Relaxed structures from a DFT study of BuOH adsorbed on amorphous HfO2 with 6.7 OH per nm²

They can include metastable forms and reference structures, such as a clean host or a free molecule. Learned potentials proposed many of the starting structures, and made any amorphous part.

A slab (C4H24Hf28O64), relaxed in r2SCAN+rVV10 with the first 49 atoms held:
120
Lattice="11.0452 0 0 -0.3012 10.8186 0 0 0 34" pbc="T T F"
H 3.936 6.808 5
O 4.146 7.473 5.655
H 0.503 1.544 6.021
H 2.618 3.776 6.006
O 1.034 0.885 6.479
O 1.971 3.436 6.627
H 6.892 8.544 6.691
O 1.544 9.102 6.869
O 9.528 8.735 7.066
Hf 3.057 7.979 7.209
H 4.377 10.627 7.22
O 2.018 6.307 7.3
O 4.565 9.685 7.311
O 6.901 8.257 7.61
Hf -0.088 9.996 7.559
O 10.165 4.413 7.75
Hf 2.333 1.742 7.914
O 4.261 1.958 7.916
Hf 1.026 4.792 7.981
H 6.879 6.044 7.958
O 9.872 0.572 8.287
O 6.962 5.309 8.578
O 7.571 2.533 8.751
Hf 8.725 8.243 8.782
O 1.72 0.124 8.932
Hf 5.617 9.168 9.042
O 1.548 3.061 9.13
Hf 8.717 4.309 9.109
O 3.958 7.954 9.117
Hf 5.618 2.347 9.356
O 9.403 6.454 9.389
O 10.53 9.066 9.431
O 5.564 0.263 9.567
Hf 8.797 1.012 9.78
O 7.66 9.826 9.836
O 0.983 5.385 9.872
O 5.046 4.194 9.951
O 6.887 7.56 9.973
O 9.74 2.813 10.215
Hf 6.206 5.764 10.69
O 1.466 8.172 10.661
Hf 0.733 10.249 10.7
Hf -0.152 6.857 10.828
Hf 0.517 3.438 10.92
O 7.726 4.499 10.956
O 4.279 2.079 11.061
O 6.846 1.814 11.203
Hf 3.387 7.977 11.179
O 5.192 9.052 11.168
O 9.975 0.164 11.252
O 0.989 1.485 11.342
O 4.172 6.115 11.331
Hf 5.171 0.301 11.633
O 10.298 5.04 11.6
O 2.798 10.173 11.55
Hf 4.014 3.999 11.74
O 9.411 8.101 11.782
Hf 7.384 8.682 11.759
O 2.082 3.875 12.169
O 6.786 6.856 12.477
O 6.691 10.452 12.502
Hf 7.477 3.14 12.619
O 5.751 4.242 12.592
O 0.458 9.908 12.731
O 0.387 6.881 12.916
Hf 10.79 1.067 12.986
O 8.857 1.724 13.225
O -0.081 3.16 13.249
O 3.014 8.107 13.242
O 4.416 0.188 13.519
Hf 10.189 5.165 13.583
Hf 10.15 8.602 13.742
O 8.267 4.681 13.806
H 5.725 4.929 13.846
O 7.979 8.783 13.846
Hf 2.253 10.093 13.751
O 3.171 5.189 14.041
Hf 7.919 0.146 14.147
O 1.572 1.231 14.075
O 6.575 1.892 14.116
Hf 1.845 3.334 14.169
O 3.888 2.862 14.351
Hf 1.911 6.808 14.36
O 9.643 10.535 14.393
Hf 7.357 6.75 14.458
O 9.439 6.86 14.613
O 0.723 5.072 14.828
O 5.797 5.345 14.783
O 0.995 8.611 14.877
Hf 4.95 1.298 15.102
O 6.009 8.011 15.369
H 5.146 7.633 15.569
O 6.191 10.642 15.644
H 6.019 9.649 15.679
O 3.115 10.655 15.705
H 9.501 2.009 15.837
Hf 4.185 4.612 15.777
O 3.051 6.494 16.164
O 2.307 3.623 16.272
H 9.88 4.458 16.273
H 7.591 3.463 16.419
H 2.495 10.732 16.435
O 5.019 2.767 16.624
H 1.623 4.221 16.594
O 7.607 6.032 16.59
H 8.341 1.101 16.841
C 9.044 1.94 16.829
H 6.742 5.683 16.953
H 2.976 6.979 16.988
C 8.352 3.249 17.176
C 9.332 4.411 17.22
H 5.507 2.937 17.433
H 9.415 6.561 17.365
H 9.846 1.698 17.531
O 5.201 5.262 17.475
C 8.688 5.757 17.488
H 4.981 6.086 17.915
H 10.092 4.24 17.994
H 7.839 3.166 18.144
H 8.29 5.798 18.507

A slab (C4H24Hf28O64), relaxed in r2SCAN+rVV10 with the first 49 atoms held:
120
Lattice="11.0452 0 0 -0.3012 10.8186 0 0 0 34" pbc="T T F"
H 3.936 6.808 5
O 4.146 7.473 5.655
H 0.503 1.544 6.021
H 2.618 3.776 6.006
O 1.034 0.885 6.479
O 1.971 3.436 6.627
H 6.892 8.544 6.691
O 1.544 9.102 6.869
O 9.528 8.735 7.066
Hf 3.057 7.979 7.209
H 4.377 10.627 7.22
O 2.018 6.307 7.3
O 4.565 9.685 7.311
O 6.901 8.257 7.61
Hf -0.088 9.996 7.559
O 10.165 4.413 7.75
Hf 2.333 1.742 7.914
O 4.261 1.958 7.916
Hf 1.026 4.792 7.981
H 6.879 6.044 7.958
O 9.872 0.572 8.287
O 6.962 5.309 8.578
O 7.571 2.533 8.751
Hf 8.725 8.243 8.782
O 1.72 0.124 8.932
Hf 5.617 9.168 9.042
O 1.548 3.061 9.13
Hf 8.717 4.309 9.109
O 3.958 7.954 9.117
Hf 5.618 2.347 9.356
O 9.403 6.454 9.389
O 10.53 9.066 9.431
O 5.564 0.263 9.567
Hf 8.797 1.012 9.78
O 7.66 9.826 9.836
O 0.983 5.385 9.872
O 5.046 4.194 9.951
O 6.887 7.56 9.973
O 9.74 2.813 10.215
Hf 6.206 5.764 10.69
O 1.466 8.172 10.661
Hf 0.733 10.249 10.7
Hf -0.152 6.857 10.828
Hf 0.517 3.438 10.92
O 7.726 4.499 10.956
O 4.279 2.079 11.061
O 6.846 1.814 11.203
Hf 3.387 7.977 11.179
O 5.192 9.052 11.168
O 9.973 0.156 11.243
O 0.987 1.48 11.339
O 4.175 6.113 11.33
O 2.793 10.163 11.545
Hf 5.179 0.3 11.639
O 10.292 5.038 11.588
Hf 4.027 4 11.765
O 9.401 8.091 11.798
Hf 7.375 8.717 11.765
O 2.088 3.878 12.163
O 6.735 6.892 12.476
O 6.682 10.467 12.544
Hf 7.483 3.119 12.601
O 5.774 4.244 12.605
O 0.446 9.897 12.725
O 0.393 6.864 12.918
Hf 10.78 1.057 12.973
O 8.851 1.703 13.21
O -0.078 3.153 13.214
O 3.017 8.107 13.248
O 4.388 0.195 13.506
Hf 10.226 5.148 13.571
Hf 2.239 10.079 13.744
O 8.289 4.674 13.814
Hf 10.154 8.586 13.752
H 5.805 4.843 13.923
O 7.95 8.761 13.862
O 3.202 5.206 14.019
O 1.557 1.228 14.073
O 6.559 1.902 14.135
Hf 7.944 0.143 14.232
Hf 1.86 3.316 14.156
O 3.895 2.865 14.301
Hf 7.419 6.684 14.379
Hf 1.927 6.8 14.377
O 9.655 10.513 14.393
O 9.458 6.824 14.621
O 0.739 5.038 14.823
O 5.892 5.278 14.848
O 0.986 8.61 14.863
Hf 4.91 1.301 15.082
H 10.161 2.642 15.609
O 6.093 10.587 15.615
O 3.086 10.66 15.697
H 7.842 2.314 15.763
Hf 4.183 4.659 15.792
H 5.984 9.649 15.857
O 8.426 1.588 16.041
O 6.622 7.611 15.964
O 2.95 6.439 16.179
O 2.337 3.583 16.253
H 2.475 10.688 16.438
C 9.69 2.134 16.462
H 9.374 4.936 16.53
H 6.026 7.098 16.531
O 5.049 2.786 16.614
H 1.674 4.189 16.603
H 10.304 1.275 16.728
H 7.826 4.135 16.722
H 3.165 6.903 16.992
C 8.763 4.372 17.244
H 5.259 2.766 17.549
O 4.92 5.508 17.485
C 9.503 3.091 17.621
H 10.493 3.346 18.016
H 5.693 5.183 17.951
H 7.958 6.18 18.137
H 8.971 2.566 18.423
C 8.454 5.257 18.444
H 9.37 5.533 18.972
H 7.811 4.739 19.162

A slab (C4H24Hf28O64), relaxed in r2SCAN+rVV10 with the first 49 atoms held:
120
Lattice="11.0452 0 0 -0.3012 10.8186 0 0 0 34" pbc="T T F"
H 3.936 6.808 5
O 4.146 7.473 5.655
H 0.503 1.544 6.021
H 2.618 3.776 6.006
O 1.034 0.885 6.479
O 1.971 3.436 6.627
H 6.892 8.544 6.691
O 1.544 9.102 6.869
O 9.528 8.735 7.066
Hf 3.057 7.979 7.209
H 4.377 10.627 7.22
O 2.018 6.307 7.3
O 4.565 9.685 7.311
O 6.901 8.257 7.61
Hf -0.088 9.996 7.559
O 10.165 4.413 7.75
Hf 2.333 1.742 7.914
O 4.261 1.958 7.916
Hf 1.026 4.792 7.981
H 6.879 6.044 7.958
O 9.872 0.572 8.287
O 6.962 5.309 8.578
O 7.571 2.533 8.751
Hf 8.725 8.243 8.782
O 1.72 0.124 8.932
Hf 5.617 9.168 9.042
O 1.548 3.061 9.13
Hf 8.717 4.309 9.109
O 3.958 7.954 9.117
Hf 5.618 2.347 9.356
O 9.403 6.454 9.389
O 10.53 9.066 9.431
O 5.564 0.263 9.567
Hf 8.797 1.012 9.78
O 7.66 9.826 9.836
O 0.983 5.385 9.872
O 5.046 4.194 9.951
O 6.887 7.56 9.973
O 9.74 2.813 10.215
Hf 6.206 5.764 10.69
O 1.466 8.172 10.661
Hf 0.733 10.249 10.7
Hf -0.152 6.857 10.828
Hf 0.517 3.438 10.92
O 7.726 4.499 10.956
O 4.279 2.079 11.061
O 6.846 1.814 11.203
Hf 3.387 7.977 11.179
O 5.192 9.052 11.168
O 9.965 0.175 11.258
O 0.995 1.49 11.345
O 4.184 6.124 11.346
O 2.788 10.187 11.549
Hf 5.155 0.297 11.639
O 10.282 5.046 11.602
Hf 7.388 8.701 11.745
Hf 4.043 3.963 11.821
O 9.413 8.106 11.797
O 2.076 3.984 12.144
O 6.767 6.891 12.474
O 6.704 10.467 12.484
Hf 7.492 3.138 12.568
O 5.819 4.311 12.596
O 0.447 9.915 12.73
O 0.391 6.875 12.925
Hf 10.781 1.069 12.987
O -0.061 3.161 13.199
O 3.004 8.12 13.247
O 8.859 1.748 13.273
O 4.459 0.076 13.534
Hf 10.243 5.156 13.588
Hf 10.156 8.616 13.754
O 7.941 8.78 13.849
Hf 2.251 10.091 13.762
O 3.872 2.811 13.908
O 8.309 4.649 13.899
H 5.812 4.919 13.897
O 6.527 1.893 14.006
Hf 7.892 0.163 14.148
O 1.544 1.236 14.079
Hf 1.876 3.327 14.105
O 3.232 5.254 14.075
Hf 7.437 6.742 14.398
Hf 1.917 6.819 14.378
O 9.616 10.537 14.39
O 9.475 6.845 14.621
O 0.766 5.026 14.822
O 5.894 5.367 14.824
O 0.987 8.642 14.866
Hf 4.869 1.43 14.988
H 8 3.667 15.435
O 3.079 10.804 15.699
O 6.19 10.814 15.688
Hf 4.223 4.834 15.842
H 10.521 2.767 16.02
O 6.7 7.658 16.001
H 6.057 9.914 16.031
O 2.551 3.478 16.158
O 2.899 6.532 16.213
O 7.896 3.231 16.307
H 2.74 0.139 16.401
H 0.465 0.447 16.381
O 5.197 2.996 16.404
H 6.169 3.109 16.533
H 6.118 7.168 16.606
H 1.85 3.865 16.692
H 9.219 4.721 16.898
H 9.12 0.917 16.976
H 3.056 7.037 17.013
C 10.175 2.788 17.063
C 8.953 3.686 17.153
C 0.142 0.497 17.423
C 9.941 1.364 17.547
O 4.943 5.736 17.496
H -0.067 3.246 17.656
H 10.702 10.295 17.761
H 0.959 0.912 18.023
H 5.595 5.27 18.026
H 8.565 3.686 18.177
H 9.6 1.392 18.589

The free adsorbate (C4H10O), relaxed in r2SCAN+rVV10:
15
C4H10O
C 0.45 -2.005 -0.318
C -0.307 -0.738 0.055
C 0.575 0.505 0.016
C -0.147 1.778 0.424
O -1.185 2.148 -0.478
H 1.279 -2.18 0.371
H -0.196 -2.883 -0.294
H 0.87 -1.925 -1.323
H -0.736 -0.844 1.058
H -1.151 -0.615 -0.633
H 1.428 0.362 0.69
H 0.984 0.636 -0.991
H -0.544 1.672 1.444
H 0.545 2.621 0.426
H -1.864 1.47 -0.445
